Relaxed point defects in K2Si2H7 (R3)

Each is one defect in a periodic cell, named by the atoms that it adds and removes. Nearby atoms may have rearranged, and its site needn't be the most stable one. Unless it was free, the lattice is the bulk crystal's, which may come from another functional.

One Si vacancy (H56K16Si15), relaxed in r2SCAN:
87
Lattice="0 10.943 4.6359 9.4769 -16.4145 0 9.4769 16.4145 0" pbc="T T T"
H 6.114 -8.185 0.021
H 13.294 -7.011 0.028
Si 4.76 0.093 0.01
Si 2.213 3.909 0.05
Si 13.996 8.135 0.036
Si 18.793 0.083 0.06
H 1.341 0.285 0.128
Si 16.571 4.165 0.129
H 4.16 6.799 0.149
H 12.379 8.04 0.057
Si 4.733 8.2 0.092
H 6.247 8.348 0.062
H 8.136 11.113 0.141
H 8.696 15.123 0.116
H 11.044 -8.356 0.21
H 15.381 -5.273 0.153
H 7.064 5.761 0.211
H 9.864 7.86 0.245
H 4.416 -6.706 0.295
H 9.116 7.826 0.252
H 12.885 -4.477 0.436
H 5.842 -4.706 0.496
H 14.187 1.261 0.641
H 6.955 -2.765 0.736
H 11.578 -2.658 0.653
H 15.373 -0.66 0.66
H 5.987 -0.549 0.658
H 3.473 3.406 0.741
H 11.5 5.239 0.691
H 2.238 5.279 0.727
H 8.071 -4.72 0.831
H 10.677 -4.714 0.809
H 13.127 -0.7 0.834
H 12.84 3.425 0.823
H 15.371 3.533 0.825
H 16.458 5.509 0.85
H 3.742 -0.653 0.87
H 4.786 1.349 0.869
H 10.608 3.171 0.878
H 1.24 3.284 1.056
H 17.593 3.579 1.11
H 6.73 3.865 1.325
H 7.037 12.652 1.319
H 9.204 -8.084 1.421
H 11.819 12.318 1.436
H 9.465 0.101 1.532
H 14.017 7.941 1.631
H 4.744 8.285 1.708
H 9.254 16.604 1.705
K 16.272 9.465 2.127
K 11.959 9.614 2.114
K 9.472 -10.764 2.232
K 14.081 -2.759 2.325
K 9.306 -2.686 2.33
K 16.356 1.401 2.278
K 9.27 5.385 2.302
K 13.937 5.473 2.266
K 9.371 13.687 2.293
K 11.846 -6.661 2.389
K 7.006 9.698 2.432
K 14.173 13.677 2.384
K 11.829 1.218 2.472
K 4.604 5.396 2.549
K 11.995 17.628 2.526
K 6.896 1.407 2.651
H 9.458 10.944 2.907
H 9.404 -5.478 3.093
H 14.19 2.662 3.113
H 4.504 2.867 3.087
H 3.561 7.617 4.34
H 9.262 1.34 4.391
H 14.074 17.486 4.405
Si 16.503 6.672 4.503
Si 2.215 6.919 4.545
Si 7.078 6.907 4.535
Si 11.576 6.991 4.474
Si 14.169 10.864 4.546
H 10.922 11.389 4.503
H 8.396 12.084 4.498
Si 6.965 15.208 4.5
Si 9.553 2.836 4.564
H 9.005 9.563 4.563
Si 9.459 11.005 4.553
H 17.846 12.204 4.588
Si 11.64 14.822 4.635
H 8.478 15.012 4.576
H 10.901 24.647 4.579
